Relaxed structures: Pm-3m HoHg(111) on P63mc AlN(10-10)

2 cells of HoHg(111) on 3 of AlN(10-10), with [10-1] along [0001]; the film is strained by +3.8% and −4.0% in the plane and +0.4% along its normal. The learned potential PET-MAD placed the film on the substrate, for up to three pairs of terminations. DFT then relaxed up to 6 Å on each side of the interface, with the rest of the substrate held and the rest of the film rigid, and the same atoms of each slab alone.

The interface (42 Al, 12 Hg, 12 Ho and 42 N atoms), relaxed in r2SCAN+rVV10:
108
Lattice="0 4.9718 0 -9.3047 0 0 0 0 44.8" pbc="T T F"
N -6.205 3.088 7.017
N -3.103 3.088 7.017
N -0.002 3.088 7.017
Al -6.206 4.838 7.213
Al -3.104 4.838 7.213
Al -0.003 4.838 7.213
N -7.756 0.605 7.846
N -4.655 0.605 7.846
N -1.553 0.605 7.846
Al -7.755 2.504 7.783
Al -4.653 2.504 7.783
Al -1.552 2.504 7.783
N -7.755 3.065 9.656
N -4.654 3.065 9.656
N -1.552 3.065 9.656
Al -7.755 4.949 9.692
Al -4.654 4.949 9.692
Al -1.552 4.949 9.692
N -6.205 0.586 10.543
N -3.103 0.586 10.543
N -0.002 0.586 10.543
Al -6.204 2.49 10.539
Al -3.103 2.49 10.539
Al -0.001 2.49 10.539
N -6.203 3.066 12.337
N -3.102 3.066 12.337
N 0 3.066 12.337
Al -6.203 4.963 12.337
Al -3.102 4.963 12.337
Al 0 4.963 12.337
N -7.754 0.58 13.232
N -4.652 0.58 13.232
N -1.551 0.58 13.232
Al -7.754 2.478 13.232
Al -4.652 2.478 13.232
Al -1.551 2.478 13.232
N -7.754 3.066 15.023
N -4.652 3.066 15.023
N -1.551 3.066 15.023
Al -7.754 4.963 15.023
Al -4.652 4.963 15.023
Al -1.551 4.963 15.023
N -6.203 0.58 15.918
N -3.102 0.58 15.918
N 0 0.58 15.918
Al -6.203 2.478 15.918
Al -3.102 2.478 15.918
Al 0 2.478 15.918
N -6.203 3.066 17.709
N -3.102 3.066 17.709
N 0 3.066 17.709
Al -6.203 4.963 17.709
Al -3.102 4.963 17.709
Al 0 4.963 17.709
N -7.754 0.58 18.605
N -4.652 0.58 18.605
N -1.551 0.58 18.605
Al -7.754 2.478 18.605
Al -4.652 2.478 18.605
Al -1.551 2.478 18.605
N -7.752 3.069 20.388
N -4.64 3.062 20.4
N -1.566 3.066 20.412
Al -7.73 4.963 20.38
Al -4.648 4.964 20.421
Al -1.581 4.965 20.39
N 0 0.596 21.2
N -6.202 0.577 21.319
Al -9.303 2.481 21.271
Al -6.199 2.471 21.269
Al -3.109 2.47 21.333
N -3.105 0.569 21.351
Al 0 0.003 22.931
N -6.209 3.073 23.035
N -9.291 3.085 23.086
Al -6.234 4.965 23.149
N -3.115 3.055 23.158
Al -3.075 4.963 23.199
N -7.839 0.567 23.952
N -1.457 0.557 23.961
Al -7.724 2.431 23.954
Al -1.528 2.434 23.996
Al -4.714 2.481 23.99
N -4.663 0.582 24.082
Ho -9.286 4.926 25.714
Ho -4.843 0.522 26.323
Hg -6.66 3.039 26.34
Hg -1.819 2.499 26.632
Hg -8.646 1.288 28.305
Hg -4.174 3.182 28.262
Ho -2.295 0.832 29.176
Ho -7.062 3.697 29.206
Hg -5.363 1.083 30.213
Hg -0.741 3.431 30.313
Ho -8.508 1.016 31.32
Ho -3.856 3.502 31.32
Hg -2.305 1.016 32.381
Hg -6.958 3.502 32.381
Ho -5.356 1.011 33.442
Ho -0.704 3.497 33.442
Hg -8.434 1.012 34.594
Hg -3.781 3.498 34.594
Ho -2.174 1.006 35.659
Ho -6.827 3.492 35.659
Hg -5.266 1.01 36.959
Hg -0.614 3.496 36.959
Ho -8.317 1.009 37.694
Ho -3.665 3.495 37.694

The strained slab of Pm-3m HoHg(111) alone (12 Hg and 12 Ho atoms), relaxed in r2SCAN+rVV10:
24
Lattice="0 4.9718 0 -9.3047 0 0 0 0 25.6" pbc="T T F"
Hg -2.49 1.037 7.168
Hg -7.143 3.523 7.168
Ho -5.498 1.037 8.001
Ho -0.848 3.523 8
Hg -8.583 1.037 8.952
Hg -3.93 3.523 8.954
Ho -2.337 1.036 10.101
Ho -6.992 3.522 10.1
Hg -5.404 1.036 11.178
Hg -0.751 3.522 11.177
Ho -8.483 1.036 12.2
Ho -3.831 3.522 12.2
Hg -2.28 1.036 13.26
Hg -6.933 3.522 13.26
Ho -5.331 1.032 14.322
Ho -0.679 3.517 14.322
Hg -8.409 1.033 15.473
Hg -3.756 3.518 15.473
Ho -2.149 1.026 16.539
Ho -6.801 3.512 16.539
Hg -5.241 1.03 17.838
Hg -0.589 3.516 17.838
Ho -8.292 1.029 18.573
Ho -3.64 3.515 18.573

The interface (42 Al, 12 Hg, 12 Ho and 42 N atoms), relaxed in r2SCAN+rVV10:
108
Lattice="0 4.9718 0 -9.3047 0 0 0 0 44.8" pbc="T T F"
N -6.205 3.088 7.122
N -3.103 3.088 7.122
N -0.002 3.088 7.122
Al -6.206 4.838 7.318
Al -3.104 4.838 7.318
Al -0.003 4.838 7.318
Al -7.755 2.504 7.888
Al -4.653 2.504 7.888
Al -1.552 2.504 7.888
N -7.756 0.605 7.951
N -4.655 0.605 7.951
N -1.553 0.605 7.951
N -7.755 3.065 9.761
N -4.654 3.065 9.761
N -1.552 3.065 9.761
Al -7.755 4.949 9.797
Al -4.654 4.949 9.797
Al -1.552 4.949 9.797
N -6.205 0.586 10.648
N -3.103 0.586 10.648
N -0.002 0.586 10.648
Al -6.204 2.49 10.644
Al -3.103 2.49 10.644
Al -0.001 2.49 10.644
N -6.203 3.066 12.442
N -3.102 3.066 12.442
N 0 3.066 12.442
Al -6.203 4.963 12.442
Al -3.102 4.963 12.442
Al 0 4.963 12.442
N -7.754 0.58 13.338
N -4.652 0.58 13.338
N -1.551 0.58 13.338
Al -7.754 2.478 13.338
Al -4.652 2.478 13.338
Al -1.551 2.478 13.338
N -7.754 3.066 15.128
N -4.652 3.066 15.128
N -1.551 3.066 15.128
Al -7.754 4.963 15.128
Al -4.652 4.963 15.128
Al -1.551 4.963 15.128
N -6.203 0.58 16.023
N -3.102 0.58 16.023
N 0 0.58 16.023
Al -6.203 2.478 16.023
Al -3.102 2.478 16.023
Al 0 2.478 16.023
N -6.203 3.066 17.814
N -3.102 3.066 17.814
N 0 3.066 17.814
Al -6.203 4.963 17.814
Al -3.102 4.963 17.814
Al 0 4.963 17.814
N -7.754 0.58 18.709
N -4.652 0.58 18.709
N -1.551 0.58 18.709
Al -7.754 2.478 18.709
Al -4.652 2.478 18.709
Al -1.551 2.478 18.709
N -7.755 3.062 20.501
N -4.643 3.067 20.511
N -1.552 3.062 20.518
Al -7.766 4.96 20.501
Al -4.656 4.961 20.478
Al -1.539 4.964 20.512
N -9.3 0.565 21.424
N -6.198 0.58 21.356
N -3.116 0.589 21.369
Al -9.298 2.46 21.406
Al -6.203 2.469 21.389
Al -3.1 2.483 21.422
Al -3.159 0.016 23.132
Al -6.194 4.957 23.125
N 0.001 3.046 23.2
N -6.194 3.075 23.175
N -3.089 3.073 23.283
Al -9.288 4.947 23.264
N -1.606 0.487 24.035
N -7.688 0.609 24.074
N -4.688 0.586 24.115
Al -1.493 2.326 24.114
Al -7.77 2.511 24.095
Al -4.661 2.483 24.13
Ho -6.331 0.78 25.919
Ho -2.518 4.446 25.893
Hg -0.694 1.862 26.793
Hg -5.244 3.317 26.903
Ho -8.243 3.879 27.902
Ho -3.362 1.554 28.21
Hg -6.615 1.47 29.058
Hg -1.796 3.995 29.113
Ho -5.028 3.962 30.013
Ho -0.246 1.477 30.107
Hg -3.378 1.467 31.148
Hg -8.031 3.953 31.148
Ho -6.48 1.467 32.209
Ho -1.827 3.953 32.209
Hg -0.252 1.469 33.292
Hg -4.905 3.955 33.292
Ho -3.325 1.463 34.352
Ho -7.977 3.949 34.352
Hg -6.386 1.465 35.51
Hg -1.733 3.951 35.51
Ho -0.162 1.464 36.503
Ho -4.814 3.95 36.503
Hg -3.157 1.466 37.38
Hg -7.81 3.952 37.38

The strained slab of Pm-3m HoHg(111) alone (12 Hg and 12 Ho atoms), relaxed in r2SCAN+rVV10:
24
Lattice="0 4.9718 0 -9.3047 0 0 0 0 25.6" pbc="T T F"
Ho -6.636 1.372 7.266
Ho -1.981 3.858 7.267
Hg -0.365 1.372 7.942
Hg -5.018 3.858 7.94
Ho -3.524 1.372 9.18
Ho -8.174 3.858 9.182
Hg -6.59 1.373 10.286
Hg -1.94 3.859 10.287
Ho -0.345 1.373 11.304
Ho -4.997 3.858 11.306
Hg -3.388 1.373 12.339
Hg -8.041 3.858 12.339
Ho -6.49 1.373 13.399
Ho -1.838 3.858 13.399
Hg -0.262 1.374 14.482
Hg -4.915 3.86 14.482
Ho -3.335 1.368 15.542
Ho -7.987 3.854 15.542
Hg -6.396 1.37 16.7
Hg -1.743 3.856 16.7
Ho -0.172 1.369 17.693
Ho -4.824 3.855 17.693
Hg -3.167 1.371 18.571
Hg -7.82 3.857 18.571
